Relaxed structures: Pm-3n Nb3Ge(111) on Fm-3m Xe(111)

1 cell of Nb3Ge(111) on 3 of Xe(111), with [1-10] along [1-21]; the film is strained by +3.3% and +3.3% in the plane and −2.6% along its normal. The learned potential PET-MAD placed the film on the substrate, for up to three pairs of terminations. DFT then relaxed up to 6 Å on each side of the interface, with the rest of the substrate held and the rest of the film rigid, and the same atoms of each slab alone.

The interface (8 Ge, 24 Nb and 18 Xe atoms), relaxed in r2SCAN+rVV10:
50
Lattice="0 7.4966 0 -6.4922 -3.7483 0 0 0 44.8" pbc="T T F"
Xe -2.173 1.24 6.805
Xe -4.337 4.989 6.805
Xe -0.009 4.989 6.805
Xe -2.176 -1.25 10.418
Xe -4.34 2.498 10.418
Xe -0.012 2.498 10.418
Xe -4.328 0 14.028
Xe 0 0 14.028
Xe -2.164 3.748 14.028
Xe -4.328 -2.499 17.562
Xe -2.164 1.249 17.562
Xe 0 4.998 17.562
Xe -2.115 -1.183 21.048
Xe -4.27 2.547 21.011
Xe -6.463 -1.187 21.057
Xe -4.191 0.177 24.557
Xe -6.373 3.797 24.568
Xe -2.156 3.867 24.559
Nb -6.111 -2.752 27.584
Nb -5.098 -0.05 27.581
Nb -1.46 3.226 27.583
Ge -4.226 2.642 28.241
Nb -3.801 -1.89 28.885
Nb -1.873 0.804 28.882
Nb -0.499 5.282 28.88
Ge -6.388 -1.101 29.771
Nb -4.201 0.712 30.258
Nb -5.909 3.592 30.255
Nb -2.562 3.632 30.251
Ge -2.058 -1.103 31.062
Nb -4.714 -2.076 31.74
Nb -6.382 0.837 31.74
Nb -1.574 1.688 31.74
Ge -4.226 2.648 32.463
Nb -3.728 -0.167 33.178
Nb -0.42 -0.123 33.174
Nb -2.041 4.484 33.176
Ge -6.391 -1.102 33.906
Nb -4.239 4.585 34.647
Nb -5.901 1.669 34.653
Nb -2.54 1.687 34.651
Ge -2.061 -1.106 35.252
Nb -6.479 -3.014 36.107
Nb -4.685 -0.22 36.102
Nb -1.511 3.68 36.105
Ge -4.222 2.65 36.602
Nb -2.219 0.718 37.379
Nb -3.577 5.35 37.383
Nb -0.391 5.622 37.377
Ge -6.382 -1.093 37.999

The strained slab of Pm-3n Nb3Ge(111) alone (8 Ge and 24 Nb atoms), relaxed in r2SCAN+rVV10:
32
Lattice="0 7.4966 0 -6.4922 -3.7483 0 0 0 24" pbc="T T F"
Nb -6.086 -2.741 6.801
Nb -5.094 -0.021 6.797
Nb -1.458 3.23 6.797
Ge -4.214 2.656 7.428
Nb -3.788 -1.873 8.092
Nb -1.862 0.814 8.089
Nb -0.495 5.296 8.086
Ge -6.379 -1.088 8.968
Nb -4.197 0.724 9.456
Nb -5.897 3.61 9.454
Nb -2.549 3.64 9.452
Ge -2.048 -1.09 10.268
Nb -4.703 -2.063 10.944
Nb -6.372 0.849 10.944
Nb -1.565 1.7 10.944
Ge -4.216 2.66 11.665
Nb -3.718 -0.155 12.38
Nb -0.41 -0.111 12.376
Nb -2.031 4.496 12.378
Ge -6.381 -1.09 13.108
Nb -4.229 4.597 13.85
Nb -5.891 1.681 13.855
Nb -2.53 1.699 13.853
Ge -2.051 -1.094 14.454
Nb -6.47 -3.002 15.31
Nb -4.675 -0.208 15.304
Nb -1.501 3.692 15.307
Ge -4.212 2.662 15.805
Nb -2.209 0.73 16.581
Nb -3.567 5.362 16.585
Nb -0.382 5.634 16.579
Ge -6.372 -1.081 17.202

The interface (8 Ge, 24 Nb and 18 Xe atoms), relaxed in r2SCAN+rVV10:
50
Lattice="0 7.4966 0 -6.4922 -3.7483 0 0 0 44.8" pbc="T T F"
Xe -2.173 1.24 7.035
Xe -4.337 4.989 7.035
Xe -0.009 4.989 7.035
Xe -2.176 -1.25 10.648
Xe -4.34 2.498 10.648
Xe -0.012 2.498 10.648
Xe -4.328 0 14.259
Xe 0 0 14.259
Xe -2.164 3.748 14.259
Xe -4.328 -2.499 17.793
Xe -2.164 1.249 17.793
Xe 0 4.998 17.793
Xe -2.214 -1.247 21.243
Xe -4.376 2.503 21.244
Xe -0.053 2.502 21.548
Xe -4.102 0.179 24.779
Xe -2.593 3.954 24.779
Xe -0.113 7.125 24.78
Ge -0.132 2.5 27.47
Nb -4.259 0.749 27.984
Nb -6.059 3.174 27.979
Nb -3.059 3.541 27.981
Ge -2.297 -1.253 28.697
Nb -5.026 -2.335 29.289
Nb -1.861 1.649 29.29
Nb -0.009 4.422 29.29
Ge -4.46 2.494 30.146
Nb -3.983 -0.301 30.708
Nb -0.635 -0.273 30.712
Nb -2.28 4.31 30.717
Ge -0.133 2.497 31.491
Nb -6.135 1.54 32.182
Nb -2.794 1.529 32.18
Nb -4.455 4.431 32.177
Ge -2.299 -1.247 32.894
Nb -4.966 -0.28 33.604
Nb -0.13 0.581 33.604
Nb -1.8 3.455 33.607
Ge -4.464 2.499 34.306
Nb -3.944 -2.234 35.105
Nb -2.327 0.669 35.1
Nb -0.622 5.316 35.104
Ge -0.133 2.498 35.586
Nb -4.594 0.594 36.545
Nb -2.744 3.337 36.546
Nb -6.052 3.571 36.542
Ge -2.295 -1.244 37.112
Nb -5.028 -1.879 37.761
Nb -1.486 1.44 37.763
Nb -0.387 4.2 37.759

The strained slab of Pm-3n Nb3Ge(111) alone (8 Ge and 24 Nb atoms), relaxed in r2SCAN+rVV10:
32
Lattice="0 7.4966 0 -6.4922 -3.7483 0 0 0 24" pbc="T T F"
Ge -0.135 2.497 6.881
Nb -6.071 3.179 7.45
Nb -4.258 0.732 7.452
Nb -3.046 3.537 7.451
Ge -2.298 -1.258 8.155
Nb -5.023 -2.329 8.728
Nb -1.854 1.638 8.733
Nb -0.013 4.415 8.729
Ge -4.46 2.49 9.592
Nb -3.986 -0.304 10.149
Nb -0.629 -0.274 10.151
Nb -2.278 4.3 10.156
Ge -0.131 2.492 10.936
Nb -6.134 1.536 11.622
Nb -2.791 1.524 11.619
Nb -4.452 4.427 11.617
Ge -2.297 -1.252 12.336
Nb -4.965 -0.286 13.045
Nb -0.129 0.576 13.046
Nb -1.799 3.45 13.048
Ge -4.462 2.494 13.747
Nb -3.942 -2.239 14.546
Nb -2.326 0.664 14.542
Nb -0.621 5.311 14.545
Ge -0.131 2.493 15.027
Nb -4.592 0.589 15.986
Nb -2.742 3.332 15.988
Nb -6.05 3.566 15.983
Ge -2.294 -1.249 16.554
Nb -5.027 -1.884 17.202
Nb -1.485 1.435 17.204
Nb -0.386 4.195 17.2
